Relaxed point defects in SbP3In4 (I-42m)

Each is one defect in a periodic cell, named by the atoms that it adds and removes. Nearby atoms may have rearranged, and its site needn't be the most stable one. Unless it was free, the lattice is the bulk crystal's, which may come from another functional.

One In vacancy (In23P18Sb6, charge +1), relaxed in r2SCAN+rVV10:
47
Lattice="3.0228 -9.0685 -6.027 3.0228 9.0685 -6.027 9.0685 -3.0228 6.027" pbc="T T T"
P 6.002 -2.969 -9.185
In 4.589 -4.627 -7.684
In 7.39 -1.422 -7.654
In 4.623 1.378 -7.673
Sb 9.017 -3.067 -6.109
Sb 9.014 2.973 -6.077
P 5.916 6.125 -6.054
P 5.981 -6.066 -5.98
P 5.959 -0.049 -6.044
In 13.56 -4.565 -4.76
Sb 4.418 -7.657 -4.668
In 10.635 -1.436 -4.527
In 7.387 1.372 -4.487
In 4.597 4.609 -4.497
In 7.438 -4.639 -4.423
In 4.54 -1.433 -4.411
P 12.157 -3.029 -3.184
P 5.998 -9.005 -3.053
P 3.085 -6.078 -3.066
P 9.024 -0.045 -3.088
P 9.092 -6.059 -3.041
P 6.023 -3.011 -3.021
P 5.953 2.969 -3.047
P 12.051 2.991 -3.047
P 9.055 5.968 -3.034
P 2.892 -0.042 -2.939
In 10.542 -4.43 -1.668
In 10.432 1.554 -1.664
In 7.72 -7.678 -1.592
In 4.407 -4.374 -1.586
In 7.655 -1.625 -1.592
In 4.368 1.56 -1.573
In 7.599 4.354 -1.643
In 1.26 -1.478 -1.461
In 10.664 -10.904 -1.421
P 9.156 -9.216 -0.066
P 9.088 -3.059 -0.061
Sb 12.072 -0.028 -0.076
P 9.032 2.946 -0.059
Sb 12.07 -6.061 -0.033
Sb 6.036 -0.021 -0.009
In 10.469 -7.701 1.534
In 7.63 -4.487 1.502
In 10.482 -1.635 1.545
In 4.416 -1.622 1.575
In 7.67 1.519 1.628
P 9.052 -0.151 3.086

One In vacancy (In23P18Sb6, charge +3), relaxed in r2SCAN+rVV10:
47
Lattice="3.0228 -9.0685 -6.027 3.0228 9.0685 -6.027 9.0685 -3.0228 6.027" pbc="T T T"
P 6.052 -3.066 -9.038
In 4.602 -4.671 -7.569
In 7.416 -1.402 -7.612
In 4.648 1.378 -7.644
Sb 8.976 -3.08 -6.069
P 12.032 -0.051 -6.069
P 6.009 -0.017 -6.035
Sb 9.016 2.985 -5.999
P 6.003 6.009 -6.029
P 5.96 -6.143 -5.949
Sb 4.371 -7.726 -4.705
In 10.587 -1.475 -4.51
In 4.611 -1.436 -4.466
In 4.597 4.566 -4.461
In 7.397 -4.668 -4.406
In 7.399 1.372 -4.425
In 13.303 -4.861 -4.26
P 5.954 -9.034 -3.092
P 3.062 -6.133 -3.114
P 12.087 -3.007 -3.071
P 9.052 -0.03 -3.055
P 12.06 2.984 -3.063
P 9.034 5.993 -3.054
P 9.077 -6.055 -3.048
P 6.018 -3.021 -3.023
P 2.99 0.016 -3.023
P 5.999 2.994 -3.006
In 10.273 -10.309 -1.838
In 1.781 -1.831 -1.813
In 7.604 -7.598 -1.628
In 4.468 -4.479 -1.617
In 10.475 -4.45 -1.615
In 7.657 -1.63 -1.62
In 10.481 1.539 -1.624
In 4.413 1.583 -1.552
In 7.594 4.423 -1.59
P 9.061 -3.044 -0.054
Sb 12.108 -0.032 -0.063
P 9.092 3.014 -0.08
Sb 12.069 -6.048 -0.026
Sb 6.066 -0.017 -0.036
In 10.478 -7.703 1.498
In 7.656 -4.444 1.509
In 4.416 -1.59 1.519
In 10.483 -1.646 1.495
In 7.65 1.601 1.542
P 9.108 -0.039 2.974

One In vacancy (In23P18Sb6, charge -1), loosely relaxed in r2SCAN+rVV10:
47
Lattice="3.0228 -9.0685 -6.027 3.0228 9.0685 -6.027 9.0685 -3.0228 6.027" pbc="T T T"
P 6.032 -3.012 -9.059
In 7.502 -1.397 -7.679
In 4.646 1.438 -7.68
In 4.697 -4.686 -7.616
P 6.022 -0.026 -6.056
P 5.828 -6.246 -5.965
Sb 9.018 -3.065 -6.011
Sb 3.024 3.024 -6.032
Sb 3.49 -8.591 -5.468
In 13.667 -4.45 -4.577
In 7.326 -4.776 -4.549
In 4.589 -1.438 -4.474
In 10.675 -1.428 -4.472
In 7.446 1.406 -4.489
In 4.643 4.659 -4.449
P 5.978 -9.076 -3.159
P 3.024 -6.172 -3.191
P 9.039 -6.071 -3.052
P 6.015 -3.073 -3.057
P 12.082 -3.041 -3.036
P 3.02 0.001 -2.993
P 9.059 -0.006 -3.028
P 6.062 3.022 -3.025
In 7.608 -7.754 -1.693
In 4.341 -4.52 -1.711
In 10.472 -4.463 -1.628
In 7.62 -1.641 -1.62
In 10.467 1.626 -1.589
In 4.375 1.706 -1.563
In 7.666 4.451 -1.589
In 10.665 -10.601 -1.404
In 1.517 -1.42 -1.411
Sb 6.043 -6.063 -0.068
P 9.078 -9.076 -0.009
Sb 12.068 -6.098 -0.03
P 3.046 -3.021 -0.012
P 9.066 -3.033 -0.023
Sb 6.027 0.006 -0.03
P 9.113 3.076 0.028
In 10.457 -7.652 1.633
In 7.648 -4.459 1.554
In 4.478 -1.63 1.626
In 10.479 -1.613 1.586
In 7.673 1.605 1.564
P 9.054 -0.018 3.035
P 9.076 -5.974 3.082
P 6.141 -3.029 3.079

One In vacancy (In23P18Sb6, charge -3), relaxed in r2SCAN+rVV10:
47
Lattice="3.0228 -9.0685 -6.027 3.0228 9.0685 -6.027 9.0685 -3.0228 6.027" pbc="T T T"
P 6.042 -2.995 -9.065
In 7.555 -1.377 -7.692
In 4.68 1.485 -7.696
In 4.724 -4.676 -7.602
P 6.046 -0.013 -6.08
P 5.845 -6.25 -5.988
Sb 9.01 -3.065 -5.997
Sb 3.02 3 -6.022
Sb 3.408 -8.678 -5.621
In 13.656 -4.485 -4.59
In 7.32 -4.781 -4.544
In 4.607 -1.424 -4.49
In 10.686 -1.43 -4.472
In 7.464 1.418 -4.503
In 4.641 4.662 -4.456
P 5.953 -8.996 -3.193
P 3.096 -6.147 -3.195
P 6.013 -3.069 -3.053
P 9.027 -6.079 -3.042
P 12.105 -3.033 -3.037
P 3.023 -0.02 -3.003
P 9.062 -0.006 -3.028
P 6.064 3.02 -3.033
In 7.597 -7.789 -1.67
In 4.306 -4.499 -1.671
In 10.481 -4.464 -1.628
In 7.617 -1.636 -1.607
In 10.481 1.62 -1.578
In 4.384 1.679 -1.562
In 7.658 4.452 -1.574
In 10.633 -10.588 -1.392
In 1.507 -1.457 -1.391
Sb 6.051 -6.05 -0.09
P 9.078 -9.055 0.006
Sb 12.069 -6.1 -0.031
P 3.054 -3.007 0.001
P 9.065 -3.04 -0.019
Sb 6.015 -0.012 -0.015
P 9.096 3.052 0.016
In 7.633 -4.463 1.574
In 10.468 -1.618 1.608
In 7.662 1.595 1.576
In 10.48 -7.672 1.68
In 4.431 -1.604 1.683
P 9.057 -0.004 3.04
P 9.073 -5.981 3.07
P 6.118 -3.021 3.066

One In vacancy (In23P18Sb6, charge +2, atomic moments summing to 0.4 μB), loosely relaxed in r2SCAN+rVV10:
47
Lattice="3.0228 -9.0685 -6.027 3.0228 9.0685 -6.027 9.0685 -3.0228 6.027" pbc="T T T"
P 6.051 -3.032 -9.084
In 4.593 -4.65 -7.623
In 7.424 -1.404 -7.622
In 4.642 1.385 -7.647
Sb 8.991 -3.085 -6.076
P 12.09 -0.091 -6.094
P 5.975 6.06 -6.057
P 5.955 -6.122 -5.978
P 5.996 -0.027 -6.038
Sb 9.016 2.977 -6.049
Sb 4.378 -7.704 -4.697
In 4.586 -1.441 -4.452
In 10.607 -1.449 -4.522
In 7.403 1.379 -4.452
In 4.613 4.588 -4.486
In 13.358 -4.789 -4.388
In 7.397 -4.669 -4.417
P 5.977 -9.035 -3.09
P 3.05 -6.107 -3.107
P 9.078 -6.054 -3.051
P 12.101 -3.006 -3.097
P 9.042 -0.032 -3.064
P 12.049 2.996 -3.057
P 6.019 -3.019 -3.026
P 2.969 -0.001 -3.009
P 5.99 2.992 -3.024
P 9.055 5.992 -3.042
In 10.517 -10.593 -1.613
In 7.653 -7.645 -1.63
In 4.432 -4.441 -1.622
In 10.494 -4.447 -1.628
In 1.546 -1.63 -1.648
In 7.655 -1.63 -1.608
In 10.468 1.55 -1.64
In 4.402 1.576 -1.572
In 7.605 4.411 -1.619
P 9.069 -3.049 -0.052
Sb 12.094 -0.027 -0.065
P 9.054 2.981 -0.077
Sb 12.067 -6.058 -0.027
Sb 6.053 -0.019 -0.03
In 10.45 -7.692 1.514
In 7.635 -4.463 1.505
In 4.428 -1.616 1.544
In 10.482 -1.636 1.518
In 7.649 1.566 1.578
P 9.085 -0.068 3.005

One Sb vacancy (In24P18Sb5, charge +1), relaxed in r2SCAN+rVV10:
47
Lattice="3.0228 -9.0685 -6.027 3.0228 9.0685 -6.027 9.0685 -3.0228 6.027" pbc="T T T"
P 6.061 -2.941 -9.115
P 9.017 -0.038 -9.075
P 5.991 2.985 -9.074
In 4.62 -4.578 -7.677
In 7.437 -1.418 -7.569
In 4.61 1.403 -7.583
P 5.975 -6.072 -6.084
Sb 9.035 -3.065 -6.021
P 12.129 -0.059 -6.034
P 6.003 -0.012 -5.994
Sb 3.024 3.04 -6.028
In 13.626 -4.484 -4.601
In 4.542 -7.522 -4.535
In 10.646 -1.412 -4.459
In 7.451 1.411 -4.455
In 7.399 -4.68 -4.443
In 4.584 -1.429 -4.406
In 4.644 4.639 -4.441
P 12.141 -2.995 -3.088
P 9.069 -6.058 -3.035
P 6.031 -3.029 -3.01
P 2.972 0.015 -2.958
P 9.062 0.005 -3.023
P 6.048 3.026 -3.018
In 7.666 -7.689 -1.628
In 4.406 -4.441 -1.614
In 10.516 -4.437 -1.641
In 7.66 -1.612 -1.585
In 4.449 1.615 -1.584
In 10.478 1.611 -1.595
In 7.658 4.429 -1.583
In 1.513 -1.501 -1.457
In 10.676 -10.675 -1.372
Sb 6.047 -6.058 -0.017
Sb 12.083 -6.039 -0.016
P 3.012 -2.969 0.033
P 9.106 -3.023 -0.041
Sb 6.085 0.027 0
P 9.122 3.056 0.002
In 7.675 -4.429 1.549
In 10.459 -7.628 1.58
In 4.514 -1.598 1.621
In 10.491 -1.604 1.569
In 7.705 1.6 1.623
P 9.069 -5.989 3.061
P 6.129 -3.036 3.081
P 9.083 -0.077 3.077

One Sb vacancy (In24P18Sb5, charge +3), relaxed in r2SCAN+rVV10:
47
Lattice="3.0228 -9.0685 -6.027 3.0228 9.0685 -6.027 9.0685 -3.0228 6.027" pbc="T T T"
P 6.08 -3.014 -9.029
P 9.073 -0.033 -9.017
P 6.006 3.026 -9.019
In 4.616 -4.61 -7.578
In 7.436 -1.392 -7.557
In 4.638 1.4 -7.561
P 6.024 -6.082 -6.059
Sb 9.033 -3.044 -6.034
P 6.041 0.009 -5.996
P 12.096 -0.045 -6
Sb 3.029 3.019 -6.024
Sb 9.064 3.015 -6.009
P 6.018 6.069 -5.98
In 10.621 -1.442 -4.456
In 7.438 -4.64 -4.437
In 4.639 -1.42 -4.444
In 7.459 1.411 -4.424
In 4.622 4.595 -4.435
In 4.829 -7.26 -4.212
In 13.313 -4.828 -4.231
P 9.077 -6.053 -3.035
P 6.029 -3.03 -3.012
P 12.108 -2.985 -3.025
P 3.015 0.036 -3.01
P 9.074 -0.004 -3.023
P 6.053 3.026 -3.01
P 12.065 3.023 -3.028
P 9.079 6.011 -3.027
In 10.286 -10.271 -1.82
In 1.813 -1.811 -1.803
In 7.675 -7.628 -1.563
In 4.448 -4.426 -1.553
In 10.473 -4.44 -1.6
In 7.668 -1.625 -1.616
In 4.479 1.601 -1.573
In 10.501 1.562 -1.587
In 7.626 4.448 -1.572
P 9.112 3.045 -0.051
Sb 12.086 -6.019 -0.009
P 9.081 -3.019 -0.037
Sb 6.09 -0.004 -0.029
In 10.499 -7.642 1.545
In 7.683 -4.419 1.529
In 10.478 -1.626 1.537
In 7.661 1.626 1.549
In 4.472 -1.571 1.556
P 9.111 0 2.994

One Sb vacancy (In24P18Sb5, charge -1), relaxed in r2SCAN+rVV10:
47
Lattice="3.0228 -9.0685 -6.027 3.0228 9.0685 -6.027 9.0685 -3.0228 6.027" pbc="T T T"
P 5.939 -2.807 -9.292
In 4.617 -4.533 -7.761
In 7.415 -1.43 -7.679
In 4.632 1.411 -7.67
P 6.019 -5.976 -6.135
Sb 9.05 -3.02 -6.067
P 6.025 -0.01 -6.05
P 12.131 0.02 -5.931
In 4.656 -7.883 -4.973
In 13.472 -4.184 -4.927
In 7.455 -4.663 -4.476
In 7.442 1.431 -4.492
In 4.58 4.704 -4.486
In 4.616 -1.42 -4.442
In 10.599 -1.351 -4.421
P 3.098 -6.242 -3.215
P 6.05 -9.109 -3.069
P 12.052 -2.988 -3.071
P 6.023 3.063 -3.083
P 9.078 -6.068 -3.018
P 6.052 -3.039 -3.027
P 3.045 0.037 -2.984
P 9.017 0.057 -2.981
P 9.137 5.972 -2.908
In 4.425 -4.551 -1.693
In 7.676 -7.711 -1.6
In 10.485 -4.425 -1.595
In 4.466 1.679 -1.614
In 10.503 1.667 -1.569
In 7.635 4.351 -1.57
In 7.621 -1.597 -1.545
In 1.659 -1.157 -1.12
In 10.517 -10.935 -1.044
Sb 6.102 -6.046 0.008
Sb 12.081 -6.043 -0.011
P 3.066 -3.039 -0.024
P 9.072 -3.016 0.007
Sb 6.01 0.014 0.031
Sb 12.086 -0.014 -0.017
P 9.044 2.97 0.06
In 10.471 -1.596 1.626
In 10.51 -7.592 1.711
In 7.734 -4.465 1.652
In 4.505 -1.703 1.651
In 7.688 1.478 1.705
P 9.013 -0.205 3.24
P 9.202 -5.862 3.259

One Sb vacancy (In24P18Sb5, charge -3), relaxed in r2SCAN+rVV10:
47
Lattice="3.0228 -9.0685 -6.027 3.0228 9.0685 -6.027 9.0685 -3.0228 6.027" pbc="T T T"
P 5.985 -2.878 -9.16
In 4.669 -4.604 -7.689
In 7.494 -1.464 -7.627
In 4.63 1.449 -7.627
P 6.062 -0.007 -6.052
P 5.912 -6.145 -6.029
Sb 9.039 -3.079 -5.967
P 12.254 -0.168 -6.01
Sb 3.03 3.065 -6.03
In 4.353 -8.07 -4.777
In 13.739 -3.999 -4.751
In 4.633 -1.42 -4.472
In 7.451 1.456 -4.478
In 4.621 4.756 -4.475
In 7.382 -4.762 -4.445
In 10.659 -1.377 -4.418
P 3.082 -6.166 -3.132
P 6.086 -9.112 -3.016
P 9.091 -6.093 -2.997
P 6.037 -3.046 -3.017
P 12.042 -2.984 -2.98
P 3.076 0.038 -3.042
P 9.046 0.066 -2.996
P 6.035 3.088 -3.048
P 9.075 5.983 -3.013
In 7.768 -7.811 -1.566
In 4.312 -4.435 -1.636
In 10.473 -4.428 -1.558
In 7.63 -1.591 -1.569
In 4.431 1.675 -1.601
In 10.495 1.707 -1.568
In 7.675 4.399 -1.541
In 1.322 -0.963 -1.34
Sb 6.063 -6.075 -0.099
P 2.903 -2.86 -0.103
Sb 12.079 -6.08 0
P 9.043 -3.012 0.021
Sb 6.058 0.057 0.021
P 9.183 3.13 0.097
In 7.631 -4.508 1.577
In 4.447 -1.66 1.58
In 10.494 -1.569 1.598
In 7.781 1.589 1.637
In 10.458 -7.672 1.665
P 9.134 -5.935 3.102
P 9.037 -0.129 3.155
In 7.778 -2.09 4.765

One Sb vacancy (In24P18Sb5, charge -2, atomic moments summing to 0.6 μB), relaxed in r2SCAN+rVV10:
47
Lattice="3.0228 -9.0685 -6.027 3.0228 9.0685 -6.027 9.0685 -3.0228 6.027" pbc="T T T"
P 6.032 -2.941 -9.067
P 9.081 -0.059 -9.019
In 4.662 -4.639 -7.641
In 7.504 -1.474 -7.557
In 4.618 1.455 -7.585
P 12.279 -0.228 -6.057
P 5.857 -6.221 -5.993
P 6.045 -0.005 -6.021
Sb 3.042 3.096 -6.021
Sb 9.027 -3.118 -5.926
In 4.255 -7.998 -4.603
In 13.883 -4.093 -4.589
In 4.608 -1.425 -4.455
In 7.456 1.45 -4.46
In 7.331 -4.796 -4.424
In 10.685 -1.412 -4.43
In 4.65 4.745 -4.444
P 3.038 -6.116 -3.071
P 9.083 -6.091 -3.001
P 6.024 -3.04 -3.01
P 12.088 -2.99 -2.983
P 3.031 0.036 -3.03
P 9.075 0.049 -3.011
P 6.048 3.078 -3.017
P 9.074 6.007 -3.044
In 7.774 -7.82 -1.582
In 4.303 -4.385 -1.612
In 10.488 -4.432 -1.581
In 7.646 -1.591 -1.587
In 4.413 1.656 -1.586
In 10.487 1.699 -1.574
In 1.225 -1.087 -1.485
In 7.693 4.436 -1.538
Sb 6.039 -6.085 -0.121
P 2.858 -2.816 -0.09
Sb 12.077 -6.082 -0.005
P 9.059 -3.012 -0.003
Sb 6.092 0.078 0.005
P 9.253 3.204 0.083
In 7.606 -4.497 1.523
In 10.457 -7.698 1.61
In 4.445 -1.606 1.558
In 10.508 -1.56 1.56
In 7.794 1.669 1.592
P 9.084 -5.981 3.018
P 9.065 -0.064 3.07
In 7.858 -1.959 4.563

One Sb vacancy (In24P18Sb5, charge -4, atomic moments summing to 0.5 μB), relaxed in r2SCAN+rVV10:
47
Lattice="3.0228 -9.0685 -6.027 3.0228 9.0685 -6.027 9.0685 -3.0228 6.027" pbc="T T T"
P 6.006 -2.926 -9.15
In 4.697 -4.616 -7.674
In 7.494 -1.448 -7.659
In 4.623 1.439 -7.661
P 6.053 -0.012 -6.061
P 5.942 -6.141 -6.025
Sb 9.05 -3.056 -5.995
P 12.2 -0.1 -6.015
In 4.248 -8.004 -4.866
In 13.873 -4.074 -4.839
In 7.398 -4.735 -4.465
In 4.606 -1.399 -4.459
In 7.459 1.435 -4.489
In 4.636 4.705 -4.463
In 10.683 -1.387 -4.424
P 6.034 -9.067 -3.072
P 3.068 -6.138 -3.135
P 9.085 -6.074 -3.004
P 6.033 -3.041 -3.023
P 12.093 -3.029 -3.047
P 3.024 -0.007 -2.982
P 9.044 0.032 -2.998
P 6.054 3.05 -3.036
P 9.118 6.044 -2.961
In 7.716 -7.789 -1.594
In 4.316 -4.44 -1.629
In 10.503 -4.415 -1.58
In 7.623 -1.603 -1.556
In 4.425 1.643 -1.597
In 10.478 1.685 -1.571
In 7.698 4.416 -1.563
In 10.877 -11.013 -1.176
In 1.242 -1.057 -1.206
Sb 6.064 -6.053 -0.079
P 2.941 -2.919 -0.06
Sb 12.086 -6.084 -0.004
P 9.055 -3.022 0.024
Sb 6.047 0.036 0.038
Sb 12.09 0.011 -0.005
P 9.168 3.121 0.073
In 7.627 -4.48 1.61
In 4.439 -1.674 1.619
In 10.491 -1.583 1.631
In 7.772 1.61 1.613
In 10.431 -7.651 1.664
P 9.113 -5.944 3.112
P 9.045 -0.074 3.131

One P vacancy (In24P17Sb6, charge +1), loosely relaxed in r2SCAN+rVV10:
47
Lattice="3.0228 -9.0685 -6.027 3.0228 9.0685 -6.027 9.0685 -3.0228 6.027" pbc="T T T"
P 6.032 -3.017 -9.08
In 7.295 -1.233 -7.68
In 4.629 -4.592 -7.595
In 4.85 1.196 -7.65
Sb 8.982 -2.889 -6.083
Sb 3.114 2.878 -6.117
P 6.079 -5.971 -6.014
Sb 8.893 2.879 -5.965
Sb 3.196 -2.879 -5.933
In 4.679 -7.429 -4.495
In 13.502 -4.654 -4.516
In 10.716 -1.394 -4.463
In 4.609 4.593 -4.496
In 7.509 -4.573 -4.417
In 4.894 -1.141 -4.416
In 7.184 1.139 -4.444
P 6.057 -9.018 -3.025
P 3.074 -6.068 -3.028
P 9.083 -6.018 -2.976
P 12.111 -3.07 -3.03
P 6.073 -2.996 -2.98
P 9.044 -0.06 -3.015
P 3.034 0.039 -3.014
P 5.99 2.999 -3.027
P 12.084 2.998 -3.025
P 9.044 6.046 -3.014
In 10.495 -10.472 -1.607
In 4.435 -4.435 -1.58
In 1.607 -1.609 -1.616
In 10.482 1.561 -1.612
In 7.603 4.441 -1.613
In 7.645 -7.616 -1.542
In 10.52 -4.448 -1.527
In 7.674 -1.639 -1.509
In 4.404 1.631 -1.54
P 9.125 -9.024 -0.009
P 3 -3.017 -0.02
Sb 0.021 0.021 -0.03
Sb 6.024 0.004 0.021
P 9.034 2.996 -0.037
P 9.04 -3.093 0.05
In 10.545 -7.611 1.585
In 7.565 -4.518 1.585
In 4.406 -1.628 1.586
In 10.474 -1.609 1.574
In 7.637 1.615 1.595
P 9.089 0.031 3.008

One P vacancy (In24P17Sb6, charge +3), relaxed in r2SCAN+rVV10:
47
Lattice="3.0228 -9.0685 -6.027 3.0228 9.0685 -6.027 9.0685 -3.0228 6.027" pbc="T T T"
P 6.052 -3.09 -9.05
P 9.043 -0.057 -8.973
In 4.628 -4.703 -7.644
In 7.41 -1.507 -7.595
In 4.255 1.019 -7.306
P 6.112 -6.015 -6.045
Sb 3.11 -3.057 -6.001
Sb 9.065 -3.044 -6.023
Sb 15.008 -3.014 -6.009
P 6.064 -0.059 -5.999
P 12.023 -0.032 -6.049
Sb 9.07 2.984 -6.023
In 4.979 -7.805 -4.777
In 7.517 -4.657 -4.409
In 13.511 -4.735 -4.425
In 4.627 -1.402 -4.365
In 10.632 -1.43 -4.436
In 7.427 1.421 -4.432
In 4.687 4.607 -4.428
P 12.016 -3.132 -3.072
P 9.09 -6.101 -3.02
P 6.15 -2.964 -3.037
P 9.076 0.025 -3.047
P 3.034 0.056 -3.016
P 6.093 3.042 -3.008
P 12.015 3.136 -2.973
P 9.055 6.074 -2.982
In 10.49 -10.418 -1.624
In 7.639 -7.654 -1.637
In 1.602 -1.512 -1.604
In 7.734 -1.549 -1.56
In 4.502 1.628 -1.605
In 10.434 1.625 -1.619
In 7.678 4.446 -1.556
In 10.45 -4.519 -1.549
In 4.793 -4.023 -1.243
P 9.094 -3.026 -0.013
P 2.962 -2.934 0.029
Sb 6.044 -0.012 -0.005
Sb 12.109 0.08 -0.049
P 9.069 3.003 -0.012
In 10.082 -7.275 1.263
In 10.504 -1.595 1.542
In 7.664 1.592 1.546
In 7.605 -4.338 1.571
In 4.455 -1.592 1.625
P 9.082 -0.008 2.967

One P vacancy (In24P17Sb6, charge -1), relaxed in r2SCAN+rVV10:
47
Lattice="3.0228 -9.0685 -6.027 3.0228 9.0685 -6.027 9.0685 -3.0228 6.027" pbc="T T T"
P 6.026 -3.039 -9.156
In 7.092 -1.061 -7.781
In 4.961 1.049 -7.778
In 4.636 -4.534 -7.6
Sb 8.865 -2.757 -6.165
Sb 3.212 2.742 -6.14
P 6.08 -5.939 -6.02
P 6.027 6.006 -6.031
Sb 3.273 -2.765 -5.919
Sb 8.831 2.766 -5.908
In 4.684 -7.394 -4.503
In 13.441 -4.67 -4.523
In 10.677 -1.355 -4.535
In 4.593 4.544 -4.502
In 7.519 -4.511 -4.44
In 5.007 -1.065 -4.285
In 7.114 1.018 -4.298
P 6.056 -9.039 -3.075
P 3.043 -6.035 -3.07
P 12.047 -3.025 -3.119
P 9.084 -5.995 -3
P 9.098 -0.074 -2.953
P 6.02 3.029 -2.993
P 12.096 2.984 -2.985
P 9.047 6.047 -3.007
P 6.071 -3.051 -2.911
P 3.025 0.023 -2.938
In 10.506 -10.458 -1.611
In 7.606 -7.602 -1.591
In 1.602 -1.605 -1.561
In 7.551 4.513 -1.565
In 4.444 -4.507 -1.541
In 10.547 -4.422 -1.548
In 7.723 -1.692 -1.494
In 10.556 1.488 -1.547
In 4.413 1.666 -1.532
P 9.024 2.987 -0.074
Sb 12.085 -12.068 0.003
P 9.133 -8.968 -0.045
Sb 6.048 -0.015 -0.012
P 9.041 -3.148 0.104
In 10.597 -7.538 1.538
In 7.526 -4.592 1.612
In 4.419 -1.625 1.56
In 10.508 -1.64 1.593
In 7.632 1.61 1.581
P 9.109 0.042 3.003

One P vacancy (In24P17Sb6, charge -3), relaxed in r2SCAN+rVV10:
47
Lattice="3.0228 -9.0685 -6.027 3.0228 9.0685 -6.027 9.0685 -3.0228 6.027" pbc="T T T"
Sb 6.025 0.011 -12.011
P 6.12 -2.928 -8.978
P 6.011 2.927 -8.939
In 4.634 -4.512 -7.583
In 4.832 0.865 -7.471
In 7.272 -0.83 -7.449
Sb 8.941 -2.9 -6.203
Sb 3.185 2.875 -6.078
P 6.052 -5.996 -6.04
P 6.046 6.011 -6.015
Sb 3.117 -2.922 -5.875
Sb 8.957 2.943 -5.939
In 7.286 0.855 -4.7
In 4.8 -0.871 -4.641
In 7.457 -4.515 -4.473
In 10.647 -1.48 -4.503
In 4.648 -7.398 -4.437
In 13.496 -4.704 -4.432
In 4.611 4.596 -4.391
P 6.116 -9.013 -3.059
P 12.046 -3.084 -3.066
P 5.973 -2.929 -3.093
P 6.116 2.895 -3.133
P 9.056 -5.983 -3.032
P 9.121 -0.058 -3.009
P 2.95 0.033 -2.966
P 12.104 2.994 -2.989
P 9.072 6.036 -3.005
In 10.479 -10.466 -1.566
In 7.636 -7.568 -1.572
In 4.48 -4.445 -1.614
In 7.671 -1.67 -1.616
In 10.544 1.505 -1.558
In 4.432 1.653 -1.613
In 7.582 4.387 -1.633
In 10.52 -4.475 -1.533
In 1.599 -1.604 -1.537
P 9.063 -9.035 0.001
P 9.071 -3.036 0.031
Sb 6.055 -0.01 -0.045
P 9.068 2.982 -0.032
In 10.548 -7.692 1.619
In 7.635 -4.491 1.571
In 4.448 -1.609 1.562
In 10.481 -1.548 1.596
In 7.613 1.623 1.573
P 9.056 0.069 3.039

One P vacancy (In24P17Sb6, charge +2, atomic moments summing to 0.4 μB), loosely relaxed in r2SCAN+rVV10:
47
Lattice="3.0228 -9.0685 -6.027 3.0228 9.0685 -6.027 9.0685 -3.0228 6.027" pbc="T T T"
P 6.024 -3.056 -9.034
P 9.101 -0.055 -8.953
In 4.472 1.453 -7.701
In 4.601 -4.651 -7.599
In 7.374 -1.428 -7.596
Sb 9.009 -3.029 -6.052
P 5.973 0.085 -6.123
P 6.092 -6.028 -6.037
Sb 15.024 -3.036 -6.018
P 12.067 -0.05 -6.001
Sb 9.053 2.991 -6.042
P 5.992 6.123 -5.991
Sb 3.007 -3.161 -5.897
In 4.961 -7.808 -4.73
In 10.623 -1.476 -4.459
In 4.586 -1.355 -4.516
In 7.4 1.402 -4.466
In 7.498 -4.657 -4.41
In 13.472 -4.694 -4.414
In 4.636 4.619 -4.43
P 6.117 -2.914 -3.104
P 9.078 0.035 -3.065
P 9.096 -6.072 -3
P 12.023 -3.104 -3.02
P 3.028 0.032 -3.026
P 6.063 3.038 -3.025
P 12.063 3.041 -2.98
In 10.485 -10.435 -1.61
In 7.701 -7.64 -1.569
In 1.594 -1.552 -1.61
In 7.724 -1.549 -1.593
In 4.476 1.62 -1.609
In 10.411 1.663 -1.586
In 7.641 4.465 -1.576
In 10.485 -4.525 -1.487
In 4.771 -4.022 -1.312
P 9.073 -3.025 -0.014
Sb 6.043 -0.015 -0.013
Sb 12.059 0.082 -0.03
P 9.018 3.039 0.003
In 7.662 -4.429 1.561
In 4.485 -1.617 1.623
In 10.494 -1.617 1.553
In 7.647 1.589 1.561
In 10.38 -7.76 1.714
P 6.076 -3.039 3.028
P 9.084 0 2.98

One P vacancy (In24P17Sb6, charge -2, atomic moments summing to 0.6 μB), relaxed in r2SCAN+rVV10:
47
Lattice="3.0228 -9.0685 -6.027 3.0228 9.0685 -6.027 9.0685 -3.0228 6.027" pbc="T T T"
P 6.045 -3.011 -9.097
In 7.115 -1.01 -7.677
In 4.951 1.027 -7.706
In 4.622 -4.538 -7.592
Sb 8.88 -2.803 -6.161
Sb 3.225 2.786 -6.111
P 6.068 -5.97 -6.033
Sb 15.101 -3.005 -6.006
P 6.04 6.01 -6.019
Sb 3.201 -2.832 -5.91
Sb 8.905 2.839 -5.901
In 4.673 -7.399 -4.476
In 13.453 -4.675 -4.487
In 10.656 -1.388 -4.512
In 7.141 0.985 -4.487
In 4.614 4.567 -4.451
In 7.489 -4.527 -4.447
In 4.953 -1.048 -4.405
P 6.065 -9.035 -3.054
P 12.047 -3.033 -3.093
P 3.036 -6.049 -3.025
P 9.075 -5.996 -3.014
P 6.04 -3.025 -2.962
P 3.004 0.009 -2.953
P 9.086 -0.045 -2.985
P 6.062 2.978 -3.037
P 12.096 2.992 -2.982
P 9.057 6.046 -3.001
In 10.496 -10.46 -1.594
In 7.614 -7.589 -1.581
In 10.551 1.489 -1.554
In 4.421 1.651 -1.568
In 7.559 4.474 -1.585
In 4.473 -4.492 -1.544
In 10.535 -4.436 -1.548
In 7.709 -1.678 -1.547
In 1.602 -1.607 -1.548
P 9.04 2.987 -0.057
P 9.1 -8.999 -0.03
Sb 6.051 -0.017 -0.02
P 9.063 -3.09 0.071
In 10.564 -7.586 1.555
In 7.579 -4.537 1.591
In 4.428 -1.614 1.571
In 10.514 -1.612 1.595
In 7.627 1.615 1.579
P 9.092 0.044 3.01
